Relaxed structures: monolayer Bi2Se3 on Nb2CS2

The learned potential PET-MAD placed the sheet on the contact. DFT then relaxed the sheet and the contact's outer planes.

The sheet on a slab of the contact (Bi14C24Nb48S48Se21), relaxed in r2SCAN+rVV10:
155
Lattice="-2.0647 10.7287 0 -8.2589 -7.1525 0 0 0 39.3634" pbc="T T F"
S -6.882 -5.96 7.222
S -5.85 -2.98 7.222
S -2.753 -2.384 7.222
S -7.915 -0.596 7.222
S -4.818 0 7.222
S -1.721 0.596 7.222
S -6.883 2.384 7.222
S -3.785 2.98 7.222
S -0.688 3.576 7.222
S -5.85 5.364 7.222
S -2.753 5.96 7.222
S -1.721 8.941 7.222
Nb -7.227 -4.172 8.901
Nb -4.13 -3.576 8.901
Nb -6.194 -1.192 8.901
Nb -3.097 -0.596 8.901
Nb 0 0 8.901
Nb -8.259 1.192 8.901
Nb -5.162 1.788 8.901
Nb -2.065 2.384 8.901
Nb -7.227 4.172 8.901
Nb -4.13 4.768 8.901
Nb -1.032 5.364 8.901
Nb -3.097 7.748 8.901
C -5.506 -4.768 10.121
C -7.571 -2.384 10.121
C -4.474 -1.788 10.121
C -1.376 -1.192 10.121
C -6.538 0.596 10.121
C -3.441 1.192 10.121
C -0.344 1.788 10.121
C -8.603 2.98 10.121
C -5.506 3.576 10.121
C -2.409 4.172 10.121
C -4.474 6.556 10.121
C -1.377 7.152 10.121
Nb -6.882 -5.96 11.344
Nb -5.85 -2.98 11.344
Nb -2.753 -2.384 11.344
Nb -7.915 -0.596 11.344
Nb -4.818 0 11.344
Nb -1.721 0.596 11.344
Nb -6.883 2.384 11.344
Nb -3.785 2.98 11.344
Nb -0.688 3.576 11.344
Nb -5.85 5.364 11.344
Nb -2.753 5.96 11.344
Nb -1.721 8.941 11.344
S -7.227 -4.172 13.021
S -4.13 -3.576 13.021
S -6.194 -1.192 13.021
S -3.097 -0.596 13.021
S 0 0 13.021
S -8.259 1.192 13.021
S -5.162 1.788 13.021
S -2.065 2.384 13.021
S -7.227 4.172 13.021
S -4.13 4.768 13.021
S -1.032 5.364 13.021
S -3.097 7.748 13.021
S -6.882 -5.96 16.068
S -5.85 -2.98 16.068
S -2.753 -2.384 16.068
S -7.915 -0.596 16.068
S -4.818 0 16.068
S -1.721 0.596 16.068
S -6.883 2.384 16.068
S -3.785 2.98 16.068
S -0.688 3.576 16.068
S -5.85 5.364 16.068
S -2.753 5.96 16.068
S -1.721 8.941 16.068
Nb -7.225 -4.172 17.741
Nb -4.128 -3.576 17.747
Nb -6.194 -1.19 17.746
Nb -3.098 -0.598 17.747
Nb -8.258 1.193 17.748
Nb -5.163 1.787 17.748
Nb -2.067 2.383 17.741
Nb -7.225 4.172 17.747
Nb -4.131 4.769 17.746
Nb -1.033 5.367 17.743
Nb -3.098 7.749 17.748
Nb -2.064 10.726 17.744
C -5.504 -4.767 18.966
C -7.57 -2.381 18.963
C -4.472 -1.787 18.97
C -6.538 0.597 18.972
C -3.442 1.19 18.967
C -0.343 1.786 18.96
C -8.602 2.979 18.97
C -5.507 3.576 18.971
C -2.412 4.173 18.963
C -4.475 6.557 18.971
C -1.378 7.153 18.969
C -3.441 9.534 18.969
Nb -6.881 -5.958 20.183
Nb -5.851 -2.979 20.186
Nb -2.753 -2.384 20.195
Nb -7.917 -0.596 20.19
Nb -4.818 -0.001 20.194
Nb -1.719 0.594 20.182
Nb -6.882 2.384 20.196
Nb -3.785 2.978 20.186
Nb -0.689 3.576 20.172
Nb -5.849 5.365 20.194
Nb -2.754 5.96 20.189
Nb -1.72 8.942 20.193
S -7.235 -4.168 21.847
S -2.056 2.382 21.846
S -8.255 -7.143 21.86
S -4.135 -3.574 21.874
S -6.201 -1.194 21.87
S -3.091 -0.592 21.871
S -8.26 1.191 21.877
S -5.157 1.787 21.875
S -7.23 4.178 21.872
S -4.127 4.761 21.869
S -1.036 5.354 21.855
S -3.095 7.746 21.875
Se -4.687 -0.964 25.146
Se -6.754 2.61 25.144
Se -4.686 6.195 25.143
Se -6.741 -4.552 25.17
Se -8.806 -0.949 25.157
Se -2.639 2.623 25.169
Se -2.634 9.755 25.152
Bi -8.815 -3.343 26.721
Bi -4.681 -3.347 26.712
Bi -6.748 0.233 26.708
Bi -2.63 0.226 26.714
Bi -8.817 3.795 26.713
Bi -4.696 3.81 26.711
Bi -2.624 7.383 26.71
Se -6.754 -2.156 28.654
Se -2.621 -2.153 28.654
Se -8.817 1.416 28.658
Se -4.685 1.426 28.657
Se -0.558 1.424 28.651
Se -6.761 4.999 28.656
Se -2.622 4.992 28.653
Bi -6.755 -4.539 30.596
Bi -8.817 -0.965 30.597
Bi -4.687 -0.96 30.598
Bi -6.754 2.613 30.597
Bi -2.623 2.614 30.596
Bi -4.69 6.189 30.599
Bi -2.622 9.765 30.598
Se -8.818 -3.347 32.156
Se -4.687 -3.347 32.152
Se -6.752 0.229 32.154
Se -2.624 0.228 32.154
Se -8.818 3.805 32.154
Se -4.689 3.807 32.154
Se -2.625 7.382 32.152
